Relaxed structures from a DFT study of an adlayer of NO on Si-terminated Mo5Si3(110)

They can include metastable forms and reference structures, such as a clean host or a free molecule. Learned potentials proposed many of the starting structures, and made any amorphous part.

A slab (Mo30N13O13Si24), relaxed in rev-vdW-DF2 with the first 21 atoms held:
80
Lattice="10.0396 0 0 -0.743 10.012 0 0 0 22.5" pbc="T T F"
Si 9.141 0.834 6
Si 7.344 2.503 6
Si 5.547 4.172 6
Si 3.75 5.84 6
Si 1.953 7.509 6
Si 0.156 9.178 6
Mo 6.842 0.161 7.01
Mo 1.4 1.508 7.01
Mo 3.248 3.498 7.01
Mo 7.846 4.845 7.01
Mo -0.346 6.835 7.01
Mo 4.251 8.183 7.01
Si 4.121 0.834 7.129
Si 0.527 4.172 7.129
Si 6.973 7.509 7.129
Mo 8.93 2.409 8.058
Mo 5.758 2.597 8.058
Mo 5.335 5.746 8.058
Mo 2.164 5.935 8.058
Mo 1.741 9.083 8.058
Mo 8.61 9.272 8.058
Si 0.761 0.886 9.336
Si 7.456 0.884 9.445
Mo 1.43 3.372 9.402
Si 3.894 4.149 9.412
Si 7.218 4.186 9.443
Mo 9.656 5.013 9.392
Mo 7.844 6.69 9.448
Si 0.288 7.506 9.393
Si 3.663 7.543 9.402
Mo 6.064 8.354 9.381
Mo 5.013 0.023 9.48
Mo 3.23 1.634 9.527
Mo 8.608 9.298 10.593
Mo 2.223 5.984 10.653
Mo 8.965 2.494 10.827
Mo 5.825 2.57 10.781
Mo 5.339 5.703 10.755
Mo 1.749 9.072 10.768
Mo 1.27 1.61 11.727
Si 0.547 4.342 11.655
Si 6.926 7.433 11.696
Mo 3.107 3.634 11.835
Mo 6.158 9.932 11.839
Si 4.179 1.094 11.936
Mo -0.233 6.924 11.857
Mo 4.234 8.046 11.896
Mo 7.961 4.8 12.061
Si 0.044 9.335 12.569
N 2.54 8.906 12.722
N 8.302 2.906 12.851
N 5.674 2.98 13.038
Si 5.53 4.744 13.044
N 8.124 7.514 13.121
O 3.632 0.193 13.267
Si 6.983 1.861 13.328
O 4.365 2.397 13.252
N 1.948 2.681 13.269
N 5.275 8.982 13.394
N 8.204 0.39 13.547
N 0.842 6.769 13.527
N 3.609 6.856 13.56
Si 2.886 5.283 13.69
Si 9.771 1.208 13.785
N 8.265 5.244 13.846
O 9.311 2.824 13.988
Si 1.725 8.161 14.138
O 1.262 5.543 14.156
O 7.965 7.803 14.285
N 0.319 9.208 14.332
O 1.876 2.883 14.469
O 5.389 8.817 14.566
O 7.31 1.072 14.732
O 3.098 7.561 14.848
N 5.194 4.799 14.896
O 0.697 0.45 14.987
O 8.522 5.428 14.958
N 3.837 4.822 15.246
O 6.044 4.4 15.713
O 3.488 4.497 16.372

A slab (Mo30N13O13Si24), relaxed in rev-vdW-DF2 with the first 21 atoms held:
80
Lattice="10.0396 0 0 -0.743 10.012 0 0 0 22.5" pbc="T T F"
Si 9.141 0.834 6
Si 7.344 2.503 6
Si 5.547 4.172 6
Si 3.75 5.84 6
Si 1.953 7.509 6
Si 0.156 9.178 6
Mo 6.842 0.161 7.01
Mo 1.4 1.508 7.01
Mo 3.248 3.498 7.01
Mo 7.846 4.845 7.01
Mo -0.346 6.835 7.01
Mo 4.251 8.183 7.01
Si 4.121 0.834 7.129
Si 0.527 4.172 7.129
Si 6.973 7.509 7.129
Mo 8.93 2.409 8.058
Mo 5.758 2.597 8.058
Mo 5.335 5.746 8.058
Mo 2.164 5.935 8.058
Mo 1.741 9.083 8.058
Mo 8.61 9.272 8.058
Si 0.761 0.886 9.336
Si 7.456 0.884 9.446
Mo 1.43 3.372 9.402
Si 3.894 4.15 9.412
Si 7.218 4.186 9.442
Mo 9.656 5.014 9.392
Mo 7.844 6.69 9.448
Si 0.288 7.506 9.393
Si 3.664 7.543 9.402
Mo 6.064 8.354 9.381
Mo 5.013 0.023 9.48
Mo 3.23 1.635 9.527
Mo 8.608 9.298 10.593
Mo 2.223 5.985 10.653
Mo 8.965 2.495 10.828
Mo 5.825 2.571 10.781
Mo 5.34 5.702 10.755
Mo 1.75 9.074 10.768
Mo 1.27 1.611 11.727
Si 0.547 4.343 11.654
Si 6.926 7.432 11.696
Mo 3.108 3.635 11.835
Mo 6.158 9.932 11.839
Si 4.179 1.096 11.936
Mo -0.234 6.925 11.856
Mo 4.234 8.046 11.896
Mo 7.961 4.799 12.061
Si 0.045 9.335 12.569
N 2.541 8.907 12.722
N 8.301 2.906 12.851
N 5.674 2.979 13.042
Si 5.532 4.744 13.044
N 8.124 7.516 13.121
O 3.633 0.193 13.267
Si 6.982 1.859 13.328
O 4.364 2.397 13.254
N 1.947 2.682 13.268
N 5.274 8.983 13.395
N 8.205 0.388 13.546
N 0.843 6.77 13.525
N 3.609 6.858 13.56
Si 2.887 5.284 13.688
Si 9.772 1.208 13.784
N 8.269 5.246 13.844
O 9.31 2.823 13.989
Si 1.726 8.162 14.138
O 1.262 5.544 14.154
O 7.964 7.806 14.284
N 0.319 9.209 14.331
O 1.875 2.885 14.469
O 5.387 8.819 14.566
O 7.313 1.07 14.731
O 3.098 7.562 14.848
N 5.195 4.809 14.897
O 0.698 0.451 14.986
O 8.528 5.431 14.956
N 3.837 4.829 15.246
O 6.048 4.43 15.719
O 3.489 4.52 16.377

A slab (Mo30N13O13Si24), relaxed in rev-vdW-DF2 with the first 21 atoms held:
80
Lattice="10.0396 0 0 -0.743 10.012 0 0 0 22.5" pbc="T T F"
Si 9.141 0.834 6
Si 7.344 2.503 6
Si 5.547 4.172 6
Si 3.75 5.84 6
Si 1.953 7.509 6
Si 0.156 9.178 6
Mo 6.842 0.161 7.01
Mo 1.4 1.508 7.01
Mo 3.248 3.498 7.01
Mo 7.846 4.845 7.01
Mo -0.346 6.835 7.01
Mo 4.251 8.183 7.01
Si 4.121 0.834 7.129
Si 0.527 4.172 7.129
Si 6.973 7.509 7.129
Mo 8.93 2.409 8.058
Mo 5.758 2.597 8.058
Mo 5.335 5.746 8.058
Mo 2.164 5.935 8.058
Mo 1.741 9.083 8.058
Mo 8.61 9.272 8.058
Si 0.791 0.881 9.336
Si 7.43 0.876 9.433
Mo 1.475 3.39 9.393
Si 3.898 4.161 9.414
Si 7.237 4.195 9.415
Mo -0.349 5.004 9.418
Mo 7.864 6.682 9.413
Si 0.306 7.46 9.412
Mo 6.046 8.333 9.358
Mo 3.247 1.628 9.543
Si 3.611 7.454 9.455
Mo 4.261 10.002 9.473
Mo 8.595 9.327 10.58
Mo 5.346 5.689 10.75
Mo 8.969 2.431 10.812
Mo 5.888 2.618 10.782
Mo 1.66 9.031 10.762
Mo 2.132 6.043 11.012
Si 0.563 4.223 11.638
Si 6.94 7.44 11.602
Mo 1.326 1.612 11.732
Mo 6.201 9.933 11.848
Si 4.285 1.13 11.917
Mo 3.182 3.622 11.851
Mo 4.33 8.042 11.883
Mo 7.999 4.708 11.982
Mo 9.461 7.048 11.98
N 2.644 8.951 12.627
Si 0.042 9.379 12.572
N 8.365 2.858 12.874
Si 5.608 4.733 13.047
N 1.212 6.752 12.999
N 5.747 2.972 13.076
O 3.695 0.224 13.211
O 4.43 2.398 13.277
N 2.011 2.682 13.269
Si 7.045 1.828 13.357
N 5.314 9.022 13.414
N 3.778 6.838 13.549
N 8.471 7.53 13.499
N 8.275 0.358 13.603
N 8.511 5.189 13.736
Si 2.977 5.282 13.684
Si 9.844 1.148 13.859
O 9.402 2.778 13.977
O 1.344 5.614 14.048
Si 1.841 8.133 13.958
N 0.428 9.12 14.294
O 1.922 2.865 14.475
O 7.974 7.739 14.539
O 5.375 8.884 14.59
O 7.387 1.063 14.775
O 3.156 7.555 14.774
N 5.287 4.861 14.901
O 8.786 5.206 14.863
O 0.817 0.351 15.019
N 3.918 4.847 15.252
O 6.147 4.548 15.74
O 3.58 4.537 16.384

A slab (Mo30N13O13Si24), relaxed in rev-vdW-DF2 with the first 21 atoms held:
80
Lattice="10.0396 0 0 -0.743 10.012 0 0 0 22.5" pbc="T T F"
Si 9.141 0.834 6
Si 7.344 2.503 6
Si 5.547 4.172 6
Si 3.75 5.84 6
Si 1.953 7.509 6
Si 0.156 9.178 6
Mo 6.842 0.161 7.01
Mo 1.4 1.508 7.01
Mo 3.248 3.498 7.01
Mo 7.846 4.845 7.01
Mo -0.346 6.835 7.01
Mo 4.251 8.183 7.01
Si 4.121 0.834 7.129
Si 0.527 4.172 7.129
Si 6.973 7.509 7.129
Mo 8.93 2.409 8.058
Mo 5.758 2.597 8.058
Mo 5.335 5.746 8.058
Mo 2.164 5.935 8.058
Mo 1.741 9.083 8.058
Mo 8.61 9.272 8.058
Si 7.14 4.191 9.348
Mo 7.847 6.651 9.344
Si 7.463 0.797 9.412
Si 0.768 0.873 9.358
Mo 1.48 3.366 9.395
Si 3.9 4.133 9.429
Mo 9.635 4.946 9.384
Si 0.243 7.378 9.368
Mo 5.005 0.018 9.546
Mo 3.281 1.67 9.527
Si 3.555 7.538 9.504
Mo 6.06 8.332 9.454
Mo 1.344 9.07 10.647
Mo 9.027 2.351 10.707
Mo 5.168 5.714 10.776
Mo 8.749 9.184 10.816
Mo 5.991 2.64 10.907
Mo 2.049 6.054 10.986
Si 0.548 4.114 11.621
Si 6.927 7.242 11.586
Mo 1.422 1.645 11.789
Mo 7.799 4.665 11.777
Mo 3.174 3.607 11.93
Mo 9.482 6.641 11.892
Mo 6.978 0.173 12.01
Si 4.397 0.948 11.982
Mo 4.14 8.164 12.084
N 7.662 2.379 12.154
N 2.192 9.049 12.49
N 6.166 8.228 12.842
N 8.174 9.849 12.764
O 3.006 0.446 12.945
N 5.647 2.91 13.041
N 1.165 6.757 13.02
Si 5.599 4.687 13.09
O 4.395 2.232 13.274
N 1.932 2.861 13.347
N 8.778 5.401 13.396
Si 3.023 6.023 13.383
Si 8.494 8.293 13.516
Si 9.844 1.083 13.618
Si 7.248 2.386 13.928
N 3.993 4.688 13.869
Si 1.387 8.284 13.873
N 6.543 0.668 13.96
N 3.693 7.56 14.004
O 1.531 5.763 14.136
O 6.894 7.965 14.115
O 8.8 2.041 14.432
O 1.718 2.954 14.531
N -0.146 8.785 14.478
O 8.96 5.294 14.581
O 6.018 0.136 14.921
O 0.547 0.175 14.871
O 2.688 8.197 14.881
O 3.993 4.144 15.067
N 6.228 4.606 15.081
O 6.988 3.401 15.278
O 6.376 5.414 15.92

A slab (Mo30N13O13Si24), relaxed in rev-vdW-DF2 with the first 21 atoms held:
80
Lattice="10.0396 0 0 -0.743 10.012 0 0 0 22.5" pbc="T T F"
Si 9.141 0.834 6
Si 7.344 2.503 6
Si 5.547 4.172 6
Si 3.75 5.84 6
Si 1.953 7.509 6
Si 0.156 9.178 6
Mo 6.842 0.161 7.01
Mo 1.4 1.508 7.01
Mo 3.248 3.498 7.01
Mo 7.846 4.845 7.01
Mo -0.346 6.835 7.01
Mo 4.251 8.183 7.01
Si 4.121 0.834 7.129
Si 0.527 4.172 7.129
Si 6.973 7.509 7.129
Mo 8.93 2.409 8.058
Mo 5.758 2.597 8.058
Mo 5.335 5.746 8.058
Mo 2.164 5.935 8.058
Mo 1.741 9.083 8.058
Mo 8.61 9.272 8.058
Si 0.812 0.868 9.338
Si 7.428 0.869 9.427
Mo 1.484 3.388 9.404
Si 3.892 4.162 9.416
Si 7.235 4.173 9.382
Mo 7.873 6.662 9.398
Si 0.286 7.465 9.402
Mo 6.049 8.318 9.366
Mo 3.252 1.635 9.542
Mo -0.328 4.986 9.476
Si 3.61 7.459 9.455
Mo 4.266 10.002 9.468
Mo 8.57 9.334 10.562
Mo 8.994 2.478 10.739
Mo 5.321 5.712 10.733
Mo 5.9 2.595 10.791
Mo 1.651 9.014 10.751
Mo 2.083 6.021 10.953
Si 6.982 7.411 11.608
Mo 1.335 1.647 11.727
Si 0.564 4.188 11.807
Mo 6.207 9.911 11.833
Si 4.234 1.188 11.911
Mo 3.184 3.692 11.873
Mo 7.775 4.764 11.888
Mo 4.343 8.037 11.883
Mo -0.483 7.031 12.002
N 2.662 8.966 12.605
Si 0.077 9.418 12.57
N 8.321 2.84 12.724
N 9.484 5.167 12.857
N 1.325 6.805 13.032
N 5.711 2.961 13.083
Si 5.55 4.718 13.067
O 3.739 0.228 13.193
Si 7.032 1.834 13.322
O 4.387 2.395 13.3
N 1.982 2.735 13.278
N 5.359 9.021 13.412
N 8.273 0.354 13.574
N 3.861 6.901 13.601
N 8.618 7.541 13.554
Si 3.032 5.359 13.716
Si 9.82 1.171 13.837
O 8.525 5.057 13.802
O 9.36 2.792 13.9
Si 1.909 8.194 13.986
O 1.451 5.758 14.162
N 0.485 9.181 14.287
O 1.865 2.917 14.482
O 8.08 7.73 14.565
O 5.475 8.865 14.581
O 7.389 1.084 14.742
O 3.257 7.662 14.792
N 5.32 4.866 14.935
O 0.81 0.394 15.006
N 3.953 4.887 15.295
O 6.195 4.582 15.76
O 3.607 4.632 16.438

A slab (Mo30N13O13Si24), relaxed in rev-vdW-DF2 with the first 21 atoms held:
80
Lattice="10.0396 0 0 -0.743 10.012 0 0 0 22.5" pbc="T T F"
Si 9.141 0.834 6
Si 7.344 2.503 6
Si 5.547 4.172 6
Si 3.75 5.84 6
Si 1.953 7.509 6
Si 0.156 9.178 6
Mo 6.842 0.161 7.01
Mo 1.4 1.508 7.01
Mo 3.248 3.498 7.01
Mo 7.846 4.845 7.01
Mo -0.346 6.835 7.01
Mo 4.251 8.183 7.01
Si 4.121 0.834 7.129
Si 0.527 4.172 7.129
Si 6.973 7.509 7.129
Mo 8.93 2.409 8.058
Mo 5.758 2.597 8.058
Mo 5.335 5.746 8.058
Mo 2.164 5.935 8.058
Mo 1.741 9.083 8.058
Mo 8.61 9.272 8.058
Si 0.79 0.89 9.332
Si 0.28 7.507 9.332
Mo 6.056 8.349 9.325
Si 7.438 0.899 9.432
Mo 1.479 3.374 9.388
Si 3.922 4.114 9.443
Si 7.275 4.174 9.448
Mo 7.859 6.659 9.381
Si 3.642 7.486 9.417
Mo 5.015 0.014 9.46
Mo -0.331 4.989 9.476
Mo 3.244 1.623 9.62
Mo 8.619 9.363 10.616
Mo 5.377 5.687 10.731
Mo 8.985 2.459 10.806
Mo 5.939 2.668 10.849
Mo 1.787 8.839 10.84
Mo 2.191 5.976 10.867
Si 6.912 7.553 11.564
Mo 1.338 1.568 11.741
Mo -0.498 6.914 11.729
Si 0.617 4.137 11.762
Mo 6.213 9.978 11.82
Si 4.327 1.123 11.94
Mo 3.132 3.682 11.949
Mo 4.371 8.014 11.859
Mo 7.887 4.753 12.176
N 1.369 7.264 12.256
Si 0.115 9.316 12.576
N 2.757 8.977 12.722
N 8.382 2.796 12.83
N -0.287 5.152 12.943
N 7.785 6.81 12.866
N 5.728 3.042 13.15
Si 5.462 4.824 13.154
O 3.833 0.212 13.262
O 4.41 2.423 13.26
N 2.01 2.569 13.321
Si 7.011 1.854 13.364
N 5.477 8.859 13.353
N 8.199 0.307 13.574
N 3.882 6.858 13.567
O 8.741 7.377 13.619
Si 2.863 5.426 13.793
Si 9.789 0.965 13.895
O 9.443 2.616 13.989
O 8.939 4.961 13.963
Si 1.924 7.804 13.997
N 0.601 9.009 14.202
O 1.909 2.644 14.532
O 1.589 6.167 14.533
O 5.776 8.589 14.467
O 3.47 7.729 14.731
O 7.308 1.028 14.752
N 4.199 4.651 14.814
O 0.681 0.022 15.035
N 6.497 5.374 14.95
O 4.347 3.759 15.612
O 6.701 4.529 15.714

A slab (Mo30N15O15Si24), relaxed in rev-vdW-DF2 with the first 21 atoms held:
84
Lattice="10.0396 0 0 -0.743 10.012 0 0 0 22.5" pbc="T T F"
Si 9.141 0.834 6
Si 7.344 2.503 6
Si 5.547 4.172 6
Si 3.75 5.84 6
Si 1.953 7.509 6
Si 0.156 9.178 6
Mo 6.842 0.161 7.01
Mo 1.4 1.508 7.01
Mo 3.248 3.498 7.01
Mo 7.846 4.845 7.01
Mo -0.346 6.835 7.01
Mo 4.251 8.183 7.01
Si 4.121 0.834 7.129
Si 0.527 4.172 7.129
Si 6.973 7.509 7.129
Mo 8.93 2.409 8.058
Mo 5.758 2.597 8.058
Mo 5.335 5.746 8.058
Mo 2.164 5.935 8.058
Mo 1.741 9.083 8.058
Mo 8.61 9.272 8.058
Si 7.245 4.263 9.336
Si 0.308 7.521 9.305
Si 7.458 0.751 9.409
Si 0.828 0.851 9.355
Mo 1.459 3.357 9.436
Mo -0.352 5.012 9.427
Mo 7.885 6.726 9.433
Si 3.65 7.484 9.353
Mo 4.289 9.99 9.44
Mo 3.273 1.663 9.482
Si 3.9 4.186 9.456
Mo 6.081 8.274 9.521
Mo 6.018 2.654 10.618
Mo 8.883 2.334 10.71
Mo 2.204 6.04 10.785
Mo 1.623 9.013 10.831
Mo 8.666 9.445 10.758
Mo 5.29 5.7 10.983
Si 4.101 0.593 11.642
Si 0.501 4.185 11.625
Mo -0.265 6.764 11.637
Mo 7.818 4.912 11.76
Mo 1.49 1.372 11.87
Si 6.848 8.032 11.878
Mo 3.981 8.164 11.886
Mo 3.274 3.538 12.048
Mo 7.062 0.437 12.269
N 1.865 7.499 12.293
N 8.593 8.145 12.396
N 5.095 2.626 12.459
N 0.068 2.716 12.47
N 6.616 6.406 12.516
N 1.854 4.857 12.577
O 5.039 1.249 12.97
Si 7.916 2.692 13.02
Si 9.523 0.228 13.212
Si 5.724 4.099 13.206
N 9.04 5.661 13.196
N 2.604 2.165 13.289
Si 4.459 6.243 13.45
N 4.359 8.781 13.597
O 8.881 8.632 13.746
O 9.435 2.775 13.763
O 1.569 5.404 13.8
O 6.108 6.322 13.932
N 4.096 4.471 13.967
Si 1.959 0.198 14.072
N 7.369 0.381 14.1
Si 1.741 7.168 14.066
N 6.871 3.381 14.389
O 9.005 5.665 14.416
O 2.938 1.543 14.497
O 1.73 8.777 14.594
O 4.449 9.09 14.731
N 0.329 0.606 14.864
N 3.373 6.706 14.863
O 3.796 4.132 15.176
O 7.424 0.457 15.277
O 7.324 3.746 15.483
N 0.484 6.821 15.568
O 0.175 1.374 15.805
O 3.453 6.076 15.934
O 0.845 6.137 16.449

A slab (Mo30N15O15Si24), relaxed in rev-vdW-DF2 with the first 21 atoms held:
84
Lattice="10.0396 0 0 -0.743 10.012 0 0 0 22.5" pbc="T T F"
Si 9.141 0.834 6
Si 7.344 2.503 6
Si 5.547 4.172 6
Si 3.75 5.84 6
Si 1.953 7.509 6
Si 0.156 9.178 6
Mo 6.842 0.161 7.01
Mo 1.4 1.508 7.01
Mo 3.248 3.498 7.01
Mo 7.846 4.845 7.01
Mo -0.346 6.835 7.01
Mo 4.251 8.183 7.01
Si 4.121 0.834 7.129
Si 0.527 4.172 7.129
Si 6.973 7.509 7.129
Mo 8.93 2.409 8.058
Mo 5.758 2.597 8.058
Mo 5.335 5.746 8.058
Mo 2.164 5.935 8.058
Mo 1.741 9.083 8.058
Mo 8.61 9.272 8.058
Si 7.265 4.187 9.326
Mo 4.994 0.012 9.439
Si 0.75 0.84 9.393
Si 7.452 0.783 9.357
Si 3.838 4.136 9.377
Mo -0.32 5.022 9.442
Mo 7.886 6.701 9.415
Si 0.298 7.497 9.395
Si 3.555 7.493 9.357
Mo 6.064 8.323 9.423
Mo 3.227 1.635 9.539
Mo 1.424 3.341 9.464
Mo 5.826 2.699 10.67
Mo 5.278 5.683 10.652
Mo 8.745 2.341 10.754
Mo 1.596 9.08 10.776
Mo 8.636 9.364 10.815
Mo 2.253 5.982 11.03
Si 6.918 7.603 11.646
Mo 4.317 8.28 11.634
Si 0.333 4.06 11.658
Mo 7.884 4.819 11.72
Mo 6.957 0.327 11.836
Mo -0.242 6.886 11.84
Si 4.078 0.962 11.875
Mo 1.496 1.512 11.874
Mo 3.503 3.776 12.076
N 6.481 6.087 12.401
N 2.831 9.336 12.431
N -0.118 2.522 12.473
N 1.676 4.518 12.626
N 8.336 8.056 12.618
N 6.101 2.042 12.765
Si 4.135 6.201 12.897
Si 5.875 3.96 12.989
N 5.323 8.963 13.248
O 4.932 1.345 13.336
N 8.928 5.562 13.258
Si 0.686 8.946 13.302
N 2.141 1.643 13.614
Si 7.734 2.309 13.643
O 5.697 5.854 13.655
Si 1.497 6.459 13.725
Si 7.857 9.83 13.717
O 9.415 2.519 13.802
O 2.31 9.136 13.758
N 3.877 3.74 13.905
O 1.378 4.808 14.028
O 7.845 8.188 14.05
N -0.449 9.986 14.215
N 3.215 6.575 14.369
O 5.234 8.799 14.441
N 6.786 3.586 14.539
O 8.854 5.567 14.462
O 2.341 1.746 14.76
N 0.657 7.676 14.794
N 7.742 0.925 14.863
O 3.933 3.803 15.085
O 0.56 0.3 15.402
O 7.041 4.258 15.53
O 3.573 6.851 15.522
O 6.93 0.75 15.78
O -0.028 7.563 15.79

A slab (Mo30N15O15Si24), relaxed in rev-vdW-DF2 with the first 21 atoms held:
84
Lattice="10.0396 0 0 -0.743 10.012 0 0 0 22.5" pbc="T T F"
Si 9.141 0.834 6
Si 7.344 2.503 6
Si 5.547 4.172 6
Si 3.75 5.84 6
Si 1.953 7.509 6
Si 0.156 9.178 6
Mo 6.842 0.161 7.01
Mo 1.4 1.508 7.01
Mo 3.248 3.498 7.01
Mo 7.846 4.845 7.01
Mo -0.346 6.835 7.01
Mo 4.251 8.183 7.01
Si 4.121 0.834 7.129
Si 0.527 4.172 7.129
Si 6.973 7.509 7.129
Mo 8.93 2.409 8.058
Mo 5.758 2.597 8.058
Mo 5.335 5.746 8.058
Mo 2.164 5.935 8.058
Mo 1.741 9.083 8.058
Mo 8.61 9.272 8.058
Si 7.455 0.8 9.333
Si 7.26 4.183 9.339
Si 0.79 0.851 9.354
Si 3.826 4.162 9.394
Mo -0.337 5.011 9.445
Mo 7.855 6.702 9.44
Si 0.253 7.487 9.355
Si 3.581 7.481 9.371
Mo 6.06 8.318 9.447
Mo 5.006 0.013 9.463
Mo 1.413 3.352 9.466
Mo 3.25 1.657 9.559
Mo 5.809 2.694 10.657
Mo 5.283 5.685 10.679
Mo 1.621 9.011 10.661
Mo 8.621 9.425 10.73
Mo 8.757 2.313 10.806
Mo 2.213 6 11.005
Si 0.332 4.096 11.683
Mo 7.888 4.856 11.721
Si 6.967 7.624 11.749
Mo 4.295 8.212 11.714
Mo 6.839 0.258 11.758
Mo 1.462 1.474 11.824
Mo -0.313 6.979 11.802
Si 3.968 0.825 11.853
Mo 3.523 3.798 12.122
N 6.473 6.083 12.45
N 2.721 9.205 12.447
N -0.056 2.558 12.499
N 1.693 4.602 12.603
N 6.034 1.946 12.715
N 8.242 8.384 12.698
Si 4.163 6.113 12.969
Si 0.372 9.182 13.017
Si 5.998 3.821 13.053
O 4.756 1.433 13.246
N 8.939 5.685 13.263
N 5.138 9.097 13.337
Si 7.903 1.954 13.477
N 2.083 1.528 13.58
Si 1.479 6.769 13.61
O 5.736 5.735 13.706
O 2.009 9 13.679
O 9.505 2.404 13.824
O 1.446 5.073 13.928
N 3.846 3.757 13.956
N 3.204 6.73 14.384
Si 7.873 8.771 14.424
O 4.704 9.283 14.438
N 7.802 0.436 14.498
N 7.021 3.295 14.491
O 8.86 5.701 14.468
O 2.328 1.592 14.72
N -0.447 9.265 14.691
O 3.887 3.827 15.134
N 0.527 7.388 15.153
O 7.117 7.706 15.227
O 6.913 0.506 15.396
O 7.434 3.877 15.482
O 3.583 7.178 15.458
O -0.023 9.822 15.735
O 0.973 7.717 16.189

A slab (Mo30N15O15Si24), relaxed in rev-vdW-DF2 with the first 21 atoms held:
84
Lattice="10.0396 0 0 -0.743 10.012 0 0 0 22.5" pbc="T T F"
Si 9.141 0.834 6
Si 7.344 2.503 6
Si 5.547 4.172 6
Si 3.75 5.84 6
Si 1.953 7.509 6
Si 0.156 9.178 6
Mo 6.842 0.161 7.01
Mo 1.4 1.508 7.01
Mo 3.248 3.498 7.01
Mo 7.846 4.845 7.01
Mo -0.346 6.835 7.01
Mo 4.251 8.183 7.01
Si 4.121 0.834 7.129
Si 0.527 4.172 7.129
Si 6.973 7.509 7.129
Mo 8.93 2.409 8.058
Mo 5.758 2.597 8.058
Mo 5.335 5.746 8.058
Mo 2.164 5.935 8.058
Mo 1.741 9.083 8.058
Mo 8.61 9.272 8.058
Mo 5.02 0.017 9.4
Si 0.779 0.825 9.362
Si 7.449 0.811 9.386
Mo 3.233 1.665 9.435
Mo 1.425 3.355 9.4
Si 3.855 4.148 9.387
Si 7.224 4.162 9.362
Mo -0.361 5.003 9.435
Mo 7.871 6.692 9.4
Si 0.26 7.486 9.386
Si 3.63 7.499 9.362
Mo 6.084 8.34 9.435
Mo 8.823 2.308 10.699
Mo 5.228 5.646 10.699
Mo 1.634 8.982 10.699
Mo 5.795 2.691 10.848
Mo 2.201 6.028 10.849
Mo 8.647 9.366 10.848
Si 4.014 0.758 11.63
Si 0.42 4.095 11.63
Si 6.865 7.432 11.629
Mo 6.845 0.216 11.847
Mo 1.434 1.469 11.754
Mo 3.25 3.552 11.847
Mo 7.878 4.805 11.754
Mo -0.345 6.888 11.847
Mo 4.286 8.145 11.754
N 5.374 1.431 12.512
N 1.78 4.767 12.513
N 8.224 8.105 12.512
N 0.044 2.639 12.614
N 6.489 5.976 12.616
N 2.896 9.314 12.615
Si 9.264 0.171 13.321
N 2.514 2.345 13.315
Si 5.671 3.508 13.322
N 8.96 5.682 13.314
Si 2.074 6.845 13.321
N 5.365 9.02 13.314
Si 8.288 3.029 13.476
Si 4.694 6.365 13.474
Si 1.1 9.703 13.475
N 7.855 1.208 13.774
O 5.175 1.947 13.816
N 4.261 4.545 13.774
O 1.58 5.284 13.816
N 0.666 7.883 13.774
O 8.025 8.622 13.815
O -0.202 3.001 14.091
O 6.242 6.338 14.093
O 2.649 9.675 14.092
O 2.433 2.323 14.507
O 8.877 5.661 14.507
O 5.283 8.998 14.507
N 0.568 0.142 14.668
N 7.014 3.48 14.67
N 3.419 6.817 14.666
O 7.495 0.93 15.012
O 3.9 4.269 15.012
O 0.306 7.606 15.012
O 6.887 2.834 15.723
O 3.294 6.175 15.721
O -0.301 9.511 15.723
